Relaxed point defects in WNiPt (Ama2)

Each is one defect in a periodic cell, named by the atoms that it adds and removes. Nearby atoms may have rearranged, and its site needn't be the most stable one. Unless it was free, the lattice is the bulk crystal's, which may come from another functional.

One Ni vacancy (Ni15Pt16W16), relaxed in r2SCAN:
47
Lattice="0 4.6673 -8.0555 0 4.6673 8.0555 8.7686 -4.6673 0" pbc="T T T"
Ni 7.667 -0.795 -5.359
Ni 5.475 0.789 -5.363
Ni 3.294 3.872 -5.359
W 3.285 1.466 -4.078
W 7.685 1.457 -4.097
W 1.096 3.21 -4.093
W 5.492 3.194 -4.08
Pt 7.674 -0.853 -2.671
Pt 5.492 0.858 -2.672
Pt 3.287 3.815 -2.671
Pt 1.096 5.524 -2.696
Ni 7.661 -3.129 -1.331
Ni 5.482 -1.536 -1.331
Ni 3.3 1.539 -1.331
Ni 7.679 1.534 -1.328
Ni 1.096 3.144 -1.329
Ni 5.479 3.131 -1.331
Ni 3.282 6.201 -1.328
Ni 1.096 7.798 -1.331
W 7.679 -0.871 -0.051
W 1.096 0.881 -0.054
W 3.282 3.796 -0.051
W 3.282 -0.86 -0.043
W 5.481 0.865 -0.049
W 7.678 3.807 -0.043
W 1.096 5.54 -0.049
W 5.48 5.532 -0.049
Pt 7.7 -3.202 1.378
Pt 5.484 -1.486 1.36
Pt 3.261 1.466 1.378
Pt 7.678 1.486 1.366
Pt 1.096 3.176 1.384
Pt 5.476 3.181 1.36
Pt 3.283 6.153 1.366
Pt 1.096 7.886 1.387
Ni 7.677 -0.798 2.694
Ni 5.486 0.789 2.693
Ni 3.283 3.869 2.694
Ni 1.096 5.465 2.702
W 3.275 1.457 3.959
W 7.676 1.466 3.978
W 1.096 3.207 3.979
W 5.469 3.194 3.975
Pt 7.67 -0.851 5.393
Pt 5.469 0.858 5.384
Pt 3.291 3.816 5.393
Pt 1.096 5.534 5.396
